Relaxed structures from a DFT study of SiCl4 adsorbed on hydroxylated wurtzite ZnO(10-10), with 3.0 terminal OH, 3.0 bridging OH and 3.0 H2O per nm²

They can include metastable forms and reference structures, such as a clean host or a free molecule. Learned potentials proposed many of the starting structures, and made any amorphous part.

A slab (Cl4H32O80SiZn64), relaxed in r2SCAN+rVV10 with the first 88 atoms held:
181
Lattice="12.9027 0 0 0 10.3924 0 0 0 35" pbc="T T F"
H 1.854 4.167 5.003
H 8.318 4.17 5.008
H 1.847 9.373 5
H 8.319 9.37 5.009
H 6.069 4.037 5.57
H 12.515 4.037 5.569
H 6.075 9.238 5.571
H 12.517 9.236 5.568
O 1.286 4.003 5.761
O 5.088 4.026 5.765
O 7.744 4.007 5.762
O 11.533 4.026 5.764
O 1.282 9.206 5.76
O 5.092 9.226 5.764
O 7.747 9.205 5.763
O 11.533 9.224 5.76
H 4.942 3.122 6.176
H 11.389 3.121 6.174
H 4.946 8.321 6.171
H 11.388 8.32 6.169
H 1.544 2.453 6.562
H 7.999 2.456 6.565
H 1.546 7.647 6.561
H 8.002 7.651 6.565
O 4.84 1.925 7.349
O 11.291 1.925 7.347
Zn 1.596 5.087 7.326
Zn 8.048 5.091 7.327
O 4.841 7.121 7.347
O 11.292 7.121 7.347
Zn 1.595 10.286 7.326
Zn 8.048 10.287 7.33
Zn 4.858 0.016 7.388
Zn 11.307 0.016 7.384
O 1.598 1.899 7.387
O 8.049 1.902 7.389
Zn 4.857 5.213 7.388
Zn 11.308 5.212 7.388
O 1.599 7.095 7.386
O 8.051 7.097 7.39
Zn 3.285 2.573 8.286
Zn 6.37 2.577 8.334
Zn 9.738 2.574 8.288
Zn 12.822 2.575 8.333
O 3.223 4.545 8.29
O 9.675 4.546 8.292
Zn 3.287 7.769 8.285
Zn 6.372 7.772 8.333
Zn 9.739 7.77 8.288
Zn 12.823 7.772 8.332
O 3.223 9.742 8.289
O 9.676 9.742 8.292
O 0.008 4.541 8.365
O 6.46 4.542 8.366
O 0.007 9.737 8.365
O 6.46 9.737 8.367
O 3.217 1.942 10.145
O 9.669 1.943 10.146
O 3.217 7.139 10.144
O 9.669 7.139 10.147
O 0 1.941 10.18
O 6.451 1.942 10.181
Zn 0.002 5.164 10.217
Zn 3.221 5.161 10.169
Zn 6.453 5.164 10.218
Zn 9.673 5.161 10.171
O 0 7.138 10.18
O 6.451 7.138 10.181
Zn 0.001 10.359 10.217
Zn 3.221 10.357 10.169
Zn 6.452 10.36 10.218
Zn 9.673 10.357 10.171
Zn 1.617 2.58 11.08
Zn 4.825 2.575 11.082
Zn 8.068 2.58 11.08
Zn 11.278 2.576 11.082
O 1.624 4.546 11.136
O 4.824 4.545 11.131
O 8.075 4.546 11.136
O 11.277 4.545 11.132
Zn 1.617 7.777 11.079
Zn 4.826 7.771 11.081
Zn 8.068 7.777 11.08
Zn 11.279 7.772 11.082
O 1.623 9.742 11.136
O 4.824 9.74 11.131
O 8.075 9.743 11.136
O 11.276 9.74 11.132
O 11.278 1.948 12.946
O 1.613 1.966 12.961
O 4.857 1.966 12.962
O 8.043 1.962 12.956
Zn 1.611 5.189 12.992
Zn 4.846 5.18 12.991
Zn 8.059 5.194 12.987
Zn 11.276 5.187 12.982
O 1.601 7.161 12.955
O 4.847 7.156 12.953
O 8.049 7.165 12.951
O 11.29 7.161 12.96
Zn 1.611 10.39 12.983
Zn 4.844 10.391 12.976
Zn 8.061 10.389 12.986
Zn 11.284 10.37 12.986
Zn 3.239 2.615 13.867
Zn 6.459 2.598 13.939
Zn 9.664 2.582 13.892
Zn 12.881 2.588 13.878
O 3.224 4.577 13.915
O 6.461 4.569 13.931
O 9.664 4.554 13.898
O 12.895 4.559 13.9
Zn 3.226 7.764 13.874
Zn 6.449 7.769 13.917
Zn 9.664 7.779 13.889
Zn 12.899 7.763 13.919
O 0.01 9.74 13.911
O 3.231 9.744 13.905
O 6.444 9.753 13.936
O 9.665 9.752 13.91
O 3.253 1.933 15.714
O 12.871 1.929 15.744
O 9.663 1.951 15.729
O 9.649 7.149 15.728
O 3.229 7.205 15.74
Zn 3.245 10.391 15.717
Zn 6.485 0.027 15.755
O 6.46 1.967 15.821
Zn 3.322 5.23 15.79
Zn 6.393 5.19 15.809
Zn 9.738 5.185 15.755
Zn 12.798 5.177 15.772
O -0.001 7.155 15.809
O 6.45 7.182 15.794
Zn 9.756 10.386 15.764
Zn 12.795 10.361 15.761
Zn 1.607 2.54 16.544
O 1.618 4.525 16.558
Zn 11.274 2.63 16.735
Zn 4.825 2.658 16.733
O 4.841 4.549 16.695
O 8.072 4.509 16.705
O 11.267 4.522 16.695
Zn 1.612 7.667 16.739
Zn 11.251 7.789 16.733
O 1.613 9.731 16.686
O 4.848 9.724 16.717
O 8.07 9.697 16.714
O 11.283 9.696 16.718
Zn 8.096 2.519 16.811
Zn 4.853 7.657 16.81
Zn 8.076 7.697 16.791
H 8.114 5.062 17.533
H 8.162 10.281 17.529
H 1.481 4.664 17.554
H 1.584 10.081 17.59
H 4.813 10.196 17.572
H 11.259 0.513 17.915
H 11.241 5.761 18.095
O 8.49 1.341 18.282
O 11.109 1.418 18.309
O 8.351 6.592 18.335
O 4.491 1.628 18.396
O 1.79 1.808 18.405
O 10.998 6.677 18.372
H 10.121 1.409 18.492
H 10.01 6.637 18.539
H 2.765 1.742 18.563
H 4.698 6.162 18.627
O 4.497 7.106 18.581
O 2.017 7.348 18.607
H 3.071 7.21 18.693
H 1.457 2.535 18.994
H 1.59 6.563 19.011
H 8.025 1.482 19.111
H 7.794 6.769 19.098
Cl 0.864 4.536 19.346
Cl 6.404 3.539 19.727
Si 5.117 1.934 19.824
Cl 6.189 0.322 20.489
Cl 3.7 2.366 21.205

A slab (Cl4H32O80SiZn64), relaxed in r2SCAN+rVV10 with the first 88 atoms held:
181
Lattice="12.9027 0 0 0 10.3924 0 0 0 35" pbc="T T F"
H 1.854 4.167 5.003
H 8.318 4.17 5.008
H 1.847 9.373 5
H 8.319 9.37 5.009
H 6.069 4.037 5.57
H 12.515 4.037 5.569
H 6.075 9.238 5.571
H 12.517 9.236 5.568
O 1.286 4.003 5.761
O 5.088 4.026 5.765
O 7.744 4.007 5.762
O 11.533 4.026 5.764
O 1.282 9.206 5.76
O 5.092 9.226 5.764
O 7.747 9.205 5.763
O 11.533 9.224 5.76
H 4.942 3.122 6.176
H 11.389 3.121 6.174
H 4.946 8.321 6.171
H 11.388 8.32 6.169
H 1.544 2.453 6.562
H 7.999 2.456 6.565
H 1.546 7.647 6.561
H 8.002 7.651 6.565
O 4.84 1.925 7.349
O 11.291 1.925 7.347
Zn 1.596 5.087 7.326
Zn 8.048 5.091 7.327
O 4.841 7.121 7.347
O 11.292 7.121 7.347
Zn 1.595 10.286 7.326
Zn 8.048 10.287 7.33
Zn 4.858 0.016 7.388
Zn 11.307 0.016 7.384
O 1.598 1.899 7.387
O 8.049 1.902 7.389
Zn 4.857 5.213 7.388
Zn 11.308 5.212 7.388
O 1.599 7.095 7.386
O 8.051 7.097 7.39
Zn 3.285 2.573 8.286
Zn 6.37 2.577 8.334
Zn 9.738 2.574 8.288
Zn 12.822 2.575 8.333
O 3.223 4.545 8.29
O 9.675 4.546 8.292
Zn 3.287 7.769 8.285
Zn 6.372 7.772 8.333
Zn 9.739 7.77 8.288
Zn 12.823 7.772 8.332
O 3.223 9.742 8.289
O 9.676 9.742 8.292
O 0.008 4.541 8.365
O 6.46 4.542 8.366
O 0.007 9.737 8.365
O 6.46 9.737 8.367
O 3.217 1.942 10.145
O 9.669 1.943 10.146
O 3.217 7.139 10.144
O 9.669 7.139 10.147
O 0 1.941 10.18
O 6.451 1.942 10.181
Zn 0.002 5.164 10.217
Zn 3.221 5.161 10.169
Zn 6.453 5.164 10.218
Zn 9.673 5.161 10.171
O 0 7.138 10.18
O 6.451 7.138 10.181
Zn 0.001 10.359 10.217
Zn 3.221 10.357 10.169
Zn 6.452 10.36 10.218
Zn 9.673 10.357 10.171
Zn 1.617 2.58 11.08
Zn 4.825 2.575 11.082
Zn 8.068 2.58 11.08
Zn 11.278 2.576 11.082
O 1.624 4.546 11.136
O 4.824 4.545 11.131
O 8.075 4.546 11.136
O 11.277 4.545 11.132
Zn 1.617 7.777 11.079
Zn 4.826 7.771 11.081
Zn 8.068 7.777 11.08
Zn 11.279 7.772 11.082
O 1.623 9.742 11.136
O 4.824 9.74 11.131
O 8.075 9.743 11.136
O 11.276 9.74 11.132
O 8.035 1.939 12.939
O 11.273 1.95 12.945
O 11.282 7.143 12.942
O 1.597 1.958 12.958
O 4.843 1.965 12.965
Zn 1.615 5.206 12.975
Zn 4.842 5.196 12.974
Zn 8.054 5.194 12.989
Zn 11.273 5.171 12.98
O 1.635 7.178 12.962
O 4.845 7.17 12.965
O 8.014 7.166 12.965
Zn 1.639 10.383 12.996
Zn 4.855 10.387 12.986
Zn 8.039 10.365 13.002
Zn 11.269 10.379 12.975
Zn 9.649 2.547 13.893
Zn 3.214 2.596 13.867
Zn 6.467 2.597 13.918
Zn 12.87 2.568 13.903
O 0.007 4.539 13.857
O 9.659 4.522 13.882
O 3.223 4.569 13.895
O 6.443 4.573 13.918
Zn 3.244 7.79 13.917
Zn 9.657 7.757 13.871
Zn 12.895 7.79 13.862
O 9.663 9.723 13.889
O 0.002 9.763 13.885
Zn 6.43 7.763 13.98
O 3.257 9.768 13.963
O 6.429 9.751 13.998
Zn 12.779 0.02 15.723
O 3.178 1.93 15.725
O 9.636 1.87 15.708
Zn 9.75 5.146 15.733
Zn 3.309 5.246 15.724
Zn 12.838 5.173 15.701
O 9.658 7.112 15.704
O 12.896 7.142 15.705
Zn 9.766 10.334 15.748
Zn 6.472 0.037 15.827
O 6.5 1.986 15.786
O 12.817 1.978 15.788
Zn 6.354 5.181 15.787
O 3.296 7.234 15.797
Zn 3.302 10.374 15.806
O 6.377 7.172 15.873
Zn 1.573 2.556 16.625
Zn 4.831 2.588 16.62
O 1.633 4.53 16.596
O 8.034 4.542 16.634
O 8.106 9.579 16.639
O 1.569 9.677 16.565
O 4.8 4.484 16.68
O 11.323 4.555 16.667
Zn 1.596 7.638 16.703
Zn 11.278 7.758 16.663
O 11.298 9.669 16.714
Zn 11.146 2.633 16.825
Zn 8.076 7.575 16.791
Zn 8.165 2.526 16.905
Zn 4.849 7.739 16.998
O 4.877 9.924 17.014
H 1.583 5.088 17.439
H 8.131 5.077 17.472
H 1.665 9.897 17.51
H 8.053 9.956 17.539
H 11.276 5.691 17.832
H 11.511 0.277 17.9
H 4.482 5.495 17.907
O 1.653 6.482 18.243
O 4.261 1.597 18.319
O 9.661 2.684 18.261
O 8.514 6.495 18.33
O 11.146 6.585 18.288
O 11.743 1.117 18.428
O 4.295 6.361 18.379
O 1.331 1.929 18.524
H 3.311 6.405 18.528
H 10.166 6.582 18.501
Cl 7.097 1.153 18.637
Si 4.938 0.029 18.705
H 0.418 1.562 18.67
H 10.918 1.457 18.836
H 9.62 3.477 18.803
H 1.982 1.326 18.913
H 1.01 6.643 18.939
H 4.341 2.138 19.118
H 7.992 6.689 19.114
Cl 6.137 8.584 19.098
Cl 2.988 9.41 19.129
Cl 5.009 0.577 20.811

A slab (Cl4H32O80SiZn64), relaxed in r2SCAN+rVV10 with the first 88 atoms held:
181
Lattice="12.9027 0 0 0 10.3924 0 0 0 35" pbc="T T F"
H 1.854 4.167 5.003
H 8.318 4.17 5.008
H 1.847 9.373 5
H 8.319 9.37 5.009
H 6.069 4.037 5.57
H 12.515 4.037 5.569
H 6.075 9.238 5.571
H 12.517 9.236 5.568
O 1.286 4.003 5.761
O 5.088 4.026 5.765
O 7.744 4.007 5.762
O 11.533 4.026 5.764
O 1.282 9.206 5.76
O 5.092 9.226 5.764
O 7.747 9.205 5.763
O 11.533 9.224 5.76
H 4.942 3.122 6.176
H 11.389 3.121 6.174
H 4.946 8.321 6.171
H 11.388 8.32 6.169
H 1.544 2.453 6.562
H 7.999 2.456 6.565
H 1.546 7.647 6.561
H 8.002 7.651 6.565
O 4.84 1.925 7.349
O 11.291 1.925 7.347
Zn 1.596 5.087 7.326
Zn 8.048 5.091 7.327
O 4.841 7.121 7.347
O 11.292 7.121 7.347
Zn 1.595 10.286 7.326
Zn 8.048 10.287 7.33
Zn 4.858 0.016 7.388
Zn 11.307 0.016 7.384
O 1.598 1.899 7.387
O 8.049 1.902 7.389
Zn 4.857 5.213 7.388
Zn 11.308 5.212 7.388
O 1.599 7.095 7.386
O 8.051 7.097 7.39
Zn 3.285 2.573 8.286
Zn 6.37 2.577 8.334
Zn 9.738 2.574 8.288
Zn 12.822 2.575 8.333
O 3.223 4.545 8.29
O 9.675 4.546 8.292
Zn 3.287 7.769 8.285
Zn 6.372 7.772 8.333
Zn 9.739 7.77 8.288
Zn 12.823 7.772 8.332
O 3.223 9.742 8.289
O 9.676 9.742 8.292
O 0.008 4.541 8.365
O 6.46 4.542 8.366
O 0.007 9.737 8.365
O 6.46 9.737 8.367
O 3.217 1.942 10.145
O 9.669 1.943 10.146
O 3.217 7.139 10.144
O 9.669 7.139 10.147
O 0 1.941 10.18
O 6.451 1.942 10.181
Zn 0.002 5.164 10.217
Zn 3.221 5.161 10.169
Zn 6.453 5.164 10.218
Zn 9.673 5.161 10.171
O 0 7.138 10.18
O 6.451 7.138 10.181
Zn 0.001 10.359 10.217
Zn 3.221 10.357 10.169
Zn 6.452 10.36 10.218
Zn 9.673 10.357 10.171
Zn 1.617 2.58 11.08
Zn 4.825 2.575 11.082
Zn 8.068 2.58 11.08
Zn 11.278 2.576 11.082
O 1.624 4.546 11.136
O 4.824 4.545 11.131
O 8.075 4.546 11.136
O 11.277 4.545 11.132
Zn 1.617 7.777 11.079
Zn 4.826 7.771 11.081
Zn 8.068 7.777 11.08
Zn 11.279 7.772 11.082
O 1.623 9.742 11.136
O 4.824 9.74 11.131
O 8.075 9.743 11.136
O 11.276 9.74 11.132
O 1.602 1.964 12.954
O 4.84 1.965 12.957
O 8.044 1.963 12.953
O 11.289 1.959 12.953
Zn 1.616 5.195 12.988
Zn 4.834 5.185 12.988
Zn 8.048 5.193 12.983
Zn 11.291 5.184 12.981
O 1.608 7.162 12.957
O 4.845 7.157 12.96
O 8.057 7.161 12.953
O 11.297 7.155 12.958
Zn 1.612 10.384 12.991
Zn 4.846 10.383 12.981
Zn 8.061 10.388 12.989
Zn 11.287 10.38 12.981
Zn 3.218 2.6 13.874
Zn 6.447 2.58 13.92
Zn 9.665 2.574 13.881
Zn 12.896 2.579 13.905
O 9.665 4.548 13.88
O 0.007 4.557 13.915
O 3.219 4.574 13.934
O 6.447 4.558 13.929
Zn 0.001 7.775 13.915
Zn 3.225 7.775 13.892
Zn 6.456 7.783 13.913
Zn 9.675 7.783 13.883
O 3.23 9.747 13.893
O 12.899 9.75 13.912
O 6.456 9.76 13.928
O 9.671 9.754 13.907
Zn 3.326 0.02 15.729
O 3.223 1.984 15.72
O 9.656 1.951 15.728
Zn 9.716 5.193 15.711
O 9.684 7.156 15.731
Zn 6.397 0.002 15.788
O 6.441 1.976 15.801
O 12.871 1.968 15.779
Zn 3.293 5.194 15.794
Zn 6.383 5.189 15.784
Zn 12.835 5.181 15.766
O 0.024 7.148 15.796
O 3.219 7.157 15.758
O 6.468 7.16 15.784
Zn 9.752 10.377 15.76
Zn 12.806 10.387 15.768
O 1.621 9.77 16.595
Zn 1.605 2.453 16.744
Zn 4.814 2.642 16.726
Zn 11.258 2.628 16.719
O 1.605 4.484 16.698
O 8.067 4.513 16.689
O 11.261 4.538 16.677
Zn 1.629 7.776 16.732
Zn 4.841 7.845 16.692
Zn 11.293 7.805 16.729
O 4.842 9.747 16.724
O 8.071 9.703 16.701
O 11.283 9.712 16.735
Zn 8.072 2.507 16.768
O 4.838 4.558 16.763
Zn 8.089 7.696 16.772
H 8.134 5.08 17.508
H 1.674 10.285 17.45
H 8.121 10.26 17.524
H 1.54 4.808 17.612
H 11.15 5.618 17.751
H 4.731 0.549 17.925
H 11.184 0.532 17.927
H 4.839 5.719 17.892
O 1.926 1.361 18.288
O 8.375 1.418 18.327
O 11.027 1.438 18.323
O 4.571 1.45 18.331
O 11.095 6.5 18.284
O 4.855 6.638 18.322
O 8.426 6.596 18.319
H 3.584 1.445 18.515
H 10.046 1.444 18.52
H 10.129 6.557 18.532
H 3.994 6.74 18.773
Cl 1.802 7.289 18.894
H 1.363 1.47 19.061
H 7.811 1.58 19.088
H 7.835 6.733 19.065
H 12.571 5.428 19.222
O 0.113 4.565 19.293
Cl 2.971 4.1 20.091
Si 0.999 4.227 20.597
Cl 0.442 2.384 21.255
Cl 0.746 5.58 22.076

A slab (Cl4H32O80SiZn64), relaxed in r2SCAN+rVV10 with the first 88 atoms held:
181
Lattice="12.9027 0 0 0 10.3924 0 0 0 35" pbc="T T F"
H 1.854 4.167 5.003
H 8.318 4.17 5.008
H 1.847 9.373 5
H 8.319 9.37 5.009
H 6.069 4.037 5.57
H 12.515 4.037 5.569
H 6.075 9.238 5.571
H 12.517 9.236 5.568
O 1.286 4.003 5.761
O 5.088 4.026 5.765
O 7.744 4.007 5.762
O 11.533 4.026 5.764
O 1.282 9.206 5.76
O 5.092 9.226 5.764
O 7.747 9.205 5.763
O 11.533 9.224 5.76
H 4.942 3.122 6.176
H 11.389 3.121 6.174
H 4.946 8.321 6.171
H 11.388 8.32 6.169
H 1.544 2.453 6.562
H 7.999 2.456 6.565
H 1.546 7.647 6.561
H 8.002 7.651 6.565
O 4.84 1.925 7.349
O 11.291 1.925 7.347
Zn 1.596 5.087 7.326
Zn 8.048 5.091 7.327
O 4.841 7.121 7.347
O 11.292 7.121 7.347
Zn 1.595 10.286 7.326
Zn 8.048 10.287 7.33
Zn 4.858 0.016 7.388
Zn 11.307 0.016 7.384
O 1.598 1.899 7.387
O 8.049 1.902 7.389
Zn 4.857 5.213 7.388
Zn 11.308 5.212 7.388
O 1.599 7.095 7.386
O 8.051 7.097 7.39
Zn 3.285 2.573 8.286
Zn 6.37 2.577 8.334
Zn 9.738 2.574 8.288
Zn 12.822 2.575 8.333
O 3.223 4.545 8.29
O 9.675 4.546 8.292
Zn 3.287 7.769 8.285
Zn 6.372 7.772 8.333
Zn 9.739 7.77 8.288
Zn 12.823 7.772 8.332
O 3.223 9.742 8.289
O 9.676 9.742 8.292
O 0.008 4.541 8.365
O 6.46 4.542 8.366
O 0.007 9.737 8.365
O 6.46 9.737 8.367
O 3.217 1.942 10.145
O 9.669 1.943 10.146
O 3.217 7.139 10.144
O 9.669 7.139 10.147
O 0 1.941 10.18
O 6.451 1.942 10.181
Zn 0.002 5.164 10.217
Zn 3.221 5.161 10.169
Zn 6.453 5.164 10.218
Zn 9.673 5.161 10.171
O 0 7.138 10.18
O 6.451 7.138 10.181
Zn 0.001 10.359 10.217
Zn 3.221 10.357 10.169
Zn 6.452 10.36 10.218
Zn 9.673 10.357 10.171
Zn 1.617 2.58 11.08
Zn 4.825 2.575 11.082
Zn 8.068 2.58 11.08
Zn 11.278 2.576 11.082
O 1.624 4.546 11.136
O 4.824 4.545 11.131
O 8.075 4.546 11.136
O 11.277 4.545 11.132
Zn 1.617 7.777 11.079
Zn 4.826 7.771 11.081
Zn 8.068 7.777 11.08
Zn 11.279 7.772 11.082
O 1.623 9.742 11.136
O 4.824 9.74 11.131
O 8.075 9.743 11.136
O 11.276 9.74 11.132
O 1.6 7.168 12.949
O 8.053 7.152 12.949
Zn 1.614 0.017 12.971
Zn 8.061 0 12.987
O 1.633 1.982 12.973
O 4.857 1.963 12.972
O 8.025 1.965 12.964
O 11.265 1.962 12.954
Zn 1.604 5.198 12.977
Zn 4.855 5.176 12.986
Zn 8.055 5.178 12.996
Zn 11.275 5.193 12.976
O 4.845 7.155 12.956
O 11.285 7.165 12.952
Zn 4.859 10.389 12.977
Zn 11.275 10.384 12.982
Zn 3.264 2.591 13.928
Zn 9.638 2.578 13.918
Zn 12.884 2.595 13.858
O 3.214 4.555 13.871
O 6.453 4.551 13.938
O 9.676 4.55 13.89
O 12.899 4.566 13.902
Zn 6.46 7.749 13.923
Zn 3.222 7.794 13.854
Zn 9.661 7.791 13.884
Zn 12.892 7.79 13.891
O 6.451 9.733 13.931
O 0.011 9.765 13.896
O 3.228 9.771 13.904
O 9.668 9.764 13.916
Zn 6.448 2.574 14
Zn 3.231 0.077 15.7
O 12.887 1.963 15.733
Zn 3.293 5.195 15.703
Zn 9.756 5.188 15.738
Zn 12.793 5.222 15.746
O 3.203 7.176 15.702
O 9.667 7.154 15.717
Zn 12.816 10.389 15.741
Zn 6.51 0.025 15.75
Zn 9.75 0.024 15.774
O 3.275 2.005 15.825
O 9.614 1.977 15.765
Zn 6.391 5.12 15.828
O 6.458 7.13 15.797
O 12.883 7.185 15.765
O 6.426 1.946 15.874
Zn 1.593 2.627 16.559
O 8.116 4.518 16.649
O 1.591 4.587 16.641
O 4.832 9.66 16.62
Zn 11.243 2.634 16.683
O 11.295 4.54 16.72
O 4.774 4.552 16.689
Zn 1.606 7.667 16.732
Zn 4.824 7.667 16.691
Zn 11.25 7.833 16.703
O 1.626 9.698 16.674
O 8.079 9.668 16.693
O 11.306 9.738 16.711
Zn 8.084 7.677 16.785
Zn 8.02 2.504 17
Zn 4.922 2.639 17.067
H 8.135 5.038 17.494
H 1.646 5.129 17.481
H 4.724 10.158 17.457
H 8.23 10.246 17.517
H 1.6 10.097 17.559
H 11.385 0.562 17.901
H 4.707 5.681 17.947
H 11.195 5.743 17.912
O 8.697 1.177 18.298
O 11.235 1.458 18.315
O 1.613 1.664 18.338
O 1.892 6.595 18.304
O 4.565 6.596 18.345
O 8.425 6.614 18.337
O 11.05 6.646 18.318
O 4.112 1.172 18.431
H 10.231 1.391 18.5
H 2.602 1.513 18.526
H 3.587 6.622 18.546
H 10.064 6.652 18.523
Cl 6.446 3.179 18.88
H 8.171 1.312 19.095
H 1.142 1.938 19.132
H 7.839 6.708 19.093
H 1.311 6.762 19.051
Si 4.443 0.508 19.838
Cl 6.244 9.931 19.854
Cl 3.036 9.404 20.107
Cl 4.289 1.743 21.435

A slab (Cl4H32O80SiZn64), relaxed in r2SCAN+rVV10 with the first 88 atoms held:
181
Lattice="12.9027 0 0 0 10.3924 0 0 0 35" pbc="T T F"
H 1.854 4.167 5.003
H 8.318 4.17 5.008
H 1.847 9.373 5
H 8.319 9.37 5.009
H 6.069 4.037 5.57
H 12.515 4.037 5.569
H 6.075 9.238 5.571
H 12.517 9.236 5.568
O 1.286 4.003 5.761
O 5.088 4.026 5.765
O 7.744 4.007 5.762
O 11.533 4.026 5.764
O 1.282 9.206 5.76
O 5.092 9.226 5.764
O 7.747 9.205 5.763
O 11.533 9.224 5.76
H 4.942 3.122 6.176
H 11.389 3.121 6.174
H 4.946 8.321 6.171
H 11.388 8.32 6.169
H 1.544 2.453 6.562
H 7.999 2.456 6.565
H 1.546 7.647 6.561
H 8.002 7.651 6.565
O 4.84 1.925 7.349
O 11.291 1.925 7.347
Zn 1.596 5.087 7.326
Zn 8.048 5.091 7.327
O 4.841 7.121 7.347
O 11.292 7.121 7.347
Zn 1.595 10.286 7.326
Zn 8.048 10.287 7.33
Zn 4.858 0.016 7.388
Zn 11.307 0.016 7.384
O 1.598 1.899 7.387
O 8.049 1.902 7.389
Zn 4.857 5.213 7.388
Zn 11.308 5.212 7.388
O 1.599 7.095 7.386
O 8.051 7.097 7.39
Zn 3.285 2.573 8.286
Zn 6.37 2.577 8.334
Zn 9.738 2.574 8.288
Zn 12.822 2.575 8.333
O 3.223 4.545 8.29
O 9.675 4.546 8.292
Zn 3.287 7.769 8.285
Zn 6.372 7.772 8.333
Zn 9.739 7.77 8.288
Zn 12.823 7.772 8.332
O 3.223 9.742 8.289
O 9.676 9.742 8.292
O 0.008 4.541 8.365
O 6.46 4.542 8.366
O 0.007 9.737 8.365
O 6.46 9.737 8.367
O 3.217 1.942 10.145
O 9.669 1.943 10.146
O 3.217 7.139 10.144
O 9.669 7.139 10.147
O 0 1.941 10.18
O 6.451 1.942 10.181
Zn 0.002 5.164 10.217
Zn 3.221 5.161 10.169
Zn 6.453 5.164 10.218
Zn 9.673 5.161 10.171
O 0 7.138 10.18
O 6.451 7.138 10.181
Zn 0.001 10.359 10.217
Zn 3.221 10.357 10.169
Zn 6.452 10.36 10.218
Zn 9.673 10.357 10.171
Zn 1.617 2.58 11.08
Zn 4.825 2.575 11.082
Zn 8.068 2.58 11.08
Zn 11.278 2.576 11.082
O 1.624 4.546 11.136
O 4.824 4.545 11.131
O 8.075 4.546 11.136
O 11.277 4.545 11.132
Zn 1.617 7.777 11.079
Zn 4.826 7.771 11.081
Zn 8.068 7.777 11.08
Zn 11.279 7.772 11.082
O 1.623 9.742 11.136
O 4.824 9.74 11.131
O 8.075 9.743 11.136
O 11.276 9.74 11.132
O 1.596 1.964 12.952
O 4.84 1.96 12.955
O 8.049 1.964 12.952
O 11.294 1.96 12.956
Zn 1.606 5.192 12.989
Zn 4.838 5.185 12.982
Zn 8.059 5.192 12.988
Zn 11.293 5.186 12.984
O 1.593 7.161 12.953
O 4.84 7.157 12.955
O 8.05 7.16 12.953
O 11.294 7.158 12.959
Zn 1.605 10.387 12.989
Zn 4.84 10.38 12.982
Zn 8.058 10.388 12.988
Zn 11.292 10.38 12.985
Zn 3.216 2.586 13.875
Zn 6.447 2.582 13.912
Zn 9.669 2.586 13.873
Zn 12.899 2.583 13.917
O 0.001 4.561 13.932
O 3.219 4.558 13.902
O 6.451 4.559 13.922
O 9.673 4.559 13.901
Zn 3.214 7.78 13.875
Zn 6.447 7.778 13.911
Zn 9.669 7.781 13.878
Zn 12.898 7.778 13.923
O 0.001 9.756 13.93
O 3.22 9.753 13.9
O 6.452 9.755 13.925
O 9.671 9.753 13.901
O 3.21 1.961 15.722
O 9.661 1.963 15.721
Zn 3.297 5.193 15.749
Zn 9.75 5.196 15.746
O 3.207 7.158 15.723
O 9.661 7.161 15.729
Zn 3.302 10.389 15.744
Zn 9.745 10.391 15.745
O 6.443 1.964 15.787
O 12.896 1.967 15.794
Zn 6.379 5.191 15.78
Zn 12.834 5.195 15.79
O 6.443 7.163 15.788
O 12.892 7.169 15.805
Zn 6.38 10.385 15.783
Zn 12.833 10.386 15.79
Zn 8.068 2.515 16.75
Zn 4.814 2.635 16.697
Zn 11.264 2.64 16.696
O 1.617 4.517 16.692
O 4.832 4.544 16.73
O 8.067 4.516 16.677
O 11.281 4.548 16.736
Zn 4.812 7.83 16.698
Zn 11.26 7.837 16.717
O 1.623 9.715 16.687
O 4.832 9.739 16.732
O 8.066 9.712 16.695
O 11.276 9.746 16.729
Zn 1.62 2.512 16.757
Zn 1.622 7.707 16.767
Zn 8.067 7.705 16.758
H 1.672 5.071 17.517
H 8.11 5.074 17.501
H 1.68 10.283 17.504
H 8.115 10.274 17.513
H 4.735 0.544 17.908
H 11.173 0.552 17.899
H 4.739 5.741 17.909
H 11.17 5.732 17.913
O 1.936 1.425 18.317
O 4.591 1.448 18.32
O 8.371 1.438 18.317
O 11.03 1.454 18.319
O 1.941 6.613 18.322
O 4.592 6.644 18.32
O 8.35 6.588 18.306
O 11.006 6.633 18.328
H 3.61 1.46 18.516
H 10.047 1.468 18.509
H 10.019 6.633 18.503
H 3.609 6.652 18.513
H 1.356 1.568 19.07
H 7.802 1.604 19.073
H 7.785 6.748 19.066
H 1.381 6.791 19.082
Cl 0.088 9.209 19.648
Cl 9.673 9.225 19.948
Si 11.429 9.082 20.938
Cl 11.518 7.317 21.916
Cl 11.565 0.216 22.257
